Relaxed structures from a DFT study of one K atom on free-standing pristine monolayer 1H-TaS2

They can include metastable forms and reference structures, such as a clean host or a free molecule. Learned potentials proposed many of the starting structures, and made any amorphous part.

A slab (KS32Ta16), relaxed in rev-vdW-DF2:
49
Lattice="13.3021 0 0 -6.6511 11.52 0 0 0 17" pbc="T T F"
S 6.653 3.838 5.746
S 1.659 0.966 5.789
S 5.001 0.954 5.76
S 8.299 0.959 5.774
S 11.633 0.964 5.775
S -0.004 3.853 5.756
S 3.32 3.854 5.779
S 9.97 3.853 5.775
S -1.669 6.723 5.78
S 1.658 6.723 5.772
S 4.973 6.718 5.778
S 8.325 6.712 5.76
S -3.314 9.593 5.751
S -0.006 9.603 5.781
S 3.313 9.597 5.756
S 6.644 9.6 5.79
Ta 3.366 1.92 7.32
Ta 6.638 1.948 7.333
Ta 9.959 1.93 7.321
Ta -0.011 1.952 7.314
Ta -1.656 4.793 7.334
Ta 1.649 4.8 7.334
Ta 5.026 4.779 7.331
Ta 8.283 4.798 7.334
Ta 6.671 7.643 7.32
Ta -3.341 7.694 7.334
Ta 0.001 7.679 7.338
Ta 3.318 7.691 7.333
Ta -4.947 10.537 7.315
Ta -1.684 10.566 7.335
Ta 1.672 10.558 7.334
Ta 4.955 10.554 7.314
S 1.67 0.97 8.87
S 4.995 0.96 8.906
S 8.304 0.965 8.893
S 11.625 0.968 8.884
S -0.003 3.84 8.912
S 3.323 3.847 8.886
S 6.652 3.839 8.924
S 9.968 3.846 8.893
S -1.672 6.721 8.897
S 1.663 6.72 8.903
S 4.981 6.719 8.886
S 8.317 6.714 8.906
S -3.325 9.599 8.919
S -0.005 9.607 8.896
S 3.324 9.602 8.911
S 6.646 9.588 8.87
K -6.638 11.511 11.254

A slab (KS32Ta16), relaxed in rev-vdW-DF2:
49
Lattice="13.3021 0 0 -6.6511 11.52 0 0 0 17" pbc="T T F"
S 11.599 0.968 5.748
S -0.027 3.87 5.748
S 1.62 0.984 5.791
S 4.958 0.976 5.762
S 8.283 0.978 5.785
S 3.282 3.875 5.758
S 6.62 3.872 5.754
S 9.933 3.865 5.758
S -1.694 6.737 5.785
S 1.632 6.735 5.755
S 4.948 6.743 5.787
S 8.27 6.731 5.754
S -3.355 9.618 5.762
S -0.035 9.62 5.762
S 3.297 9.619 5.755
S 6.599 9.62 5.758
Ta -0.085 1.969 7.313
Ta 3.316 1.966 7.307
Ta 6.612 1.965 7.315
Ta 9.978 1.954 7.326
Ta -1.692 4.782 7.326
Ta 1.619 4.825 7.327
Ta 4.96 4.795 7.328
Ta 8.283 4.818 7.327
Ta -3.384 7.692 7.315
Ta -0.003 7.7 7.328
Ta 3.265 7.715 7.331
Ta 6.64 7.707 7.328
Ta -5.033 10.545 7.307
Ta -1.688 10.574 7.31
Ta 1.644 10.552 7.328
Ta 4.944 10.584 7.327
S 1.612 0.989 8.853
S 4.966 0.983 8.885
S 8.28 0.984 8.869
S 11.605 0.975 8.903
S -0.03 3.862 8.903
S 3.282 3.861 8.898
S 6.622 3.865 8.9
S 9.934 3.865 8.899
S -1.7 6.737 8.869
S 1.629 6.732 8.908
S 4.952 6.741 8.877
S 8.277 6.732 8.9
S -3.357 9.607 8.885
S -0.043 9.625 8.894
S 3.298 9.623 8.908
S 6.611 9.626 8.898
K 3.248 0.045 11.252

A slab (KS32Ta16), relaxed in rev-vdW-DF2:
49
Lattice="13.3021 0 0 -6.6511 11.52 0 0 0 17" pbc="T T F"
S 3.263 3.98 5.44
S 4.949 0.877 5.639
S 9.835 3.855 5.648
S 1.54 6.877 5.59
S 6.597 3.901 5.69
S -1.823 6.915 5.657
S 11.481 0.933 5.789
S 8.197 1.037 5.775
S 4.96 6.9 5.757
S 8.204 6.887 5.782
S -0.11 9.694 5.78
S 3.291 9.693 5.864
S -3.593 9.837 6.129
S 6.696 9.892 6.232
Ta 3.497 2.147 6.944
S -0.144 3.582 7.069
Ta -1.968 5.005 7.103
Ta 1.696 5.011 7.059
Ta 4.934 4.872 7.203
Ta 9.94 1.891 7.296
Ta 6.529 2.006 7.298
Ta 8.195 4.93 7.262
Ta -0.107 7.731 7.267
Ta 3.202 7.717 7.29
Ta -3.433 7.723 7.399
Ta 6.592 7.712 7.447
Ta -1.69 10.546 7.435
Ta 1.544 10.657 7.358
Ta 4.791 10.743 7.562
S 1.42 1.185 7.774
Ta -5.06 10.285 8.205
S 3.188 3.917 8.659
S 6.545 3.933 8.829
S 9.921 3.912 8.781
S 1.513 6.656 8.803
S 4.785 1.079 8.889
S 8.178 1.077 8.881
S -1.686 6.659 8.854
S 4.841 6.712 8.86
S -0.024 9.581 8.931
S 3.145 9.56 8.933
S 8.24 6.699 8.962
S 11.395 1.001 9.125
S -3.081 9.405 9.182
S 6.264 9.469 9.248
Ta 2.575 1.587 9.896
K -0.886 3.647 10.65
S -4.924 11.169 10.652
S 2.021 2.947 11.56

A slab (KS32Ta16), relaxed in rev-vdW-DF2:
49
Lattice="13.3021 0 0 -6.6511 11.52 0 0 0 17" pbc="T T F"
S 8.306 0.959 5.748
S 9.981 3.86 5.748
S 1.664 0.966 5.763
S 4.99 0.969 5.784
S 11.628 0.975 5.79
S -0.012 3.865 5.758
S 3.326 3.862 5.754
S 6.64 3.855 5.759
S -1.661 6.725 5.756
S 1.655 6.734 5.788
S 4.977 6.722 5.755
S 8.315 6.728 5.785
S -3.328 9.611 5.762
S 0.004 9.61 5.754
S 3.305 9.612 5.757
S 6.654 9.61 5.762
Ta 6.684 1.943 7.326
Ta 0.021 1.955 7.307
Ta 3.319 1.954 7.315
Ta 9.924 1.959 7.314
Ta -1.675 4.816 7.327
Ta 1.665 4.786 7.327
Ta 4.99 4.808 7.327
Ta 8.318 4.772 7.326
Ta -3.296 7.692 7.328
Ta -0.029 7.708 7.332
Ta 3.346 7.7 7.328
Ta 6.626 7.684 7.316
Ta -1.649 10.542 7.328
Ta 4.976 10.536 7.307
Ta -4.981 10.564 7.311
Ta 1.65 10.575 7.328
S 1.672 0.974 8.885
S 4.986 0.975 8.87
S 8.312 0.966 8.904
S 11.62 0.98 8.854
S -0.011 3.852 8.897
S 3.328 3.856 8.899
S 6.641 3.855 8.898
S 9.978 3.853 8.904
S -1.664 6.722 8.908
S 1.659 6.731 8.876
S 4.984 6.723 8.899
S 8.308 6.728 8.869
S -3.336 9.616 8.895
S 0.004 9.614 8.909
S 3.317 9.618 8.898
S 6.651 9.599 8.886
K 13.256 0.036 11.252
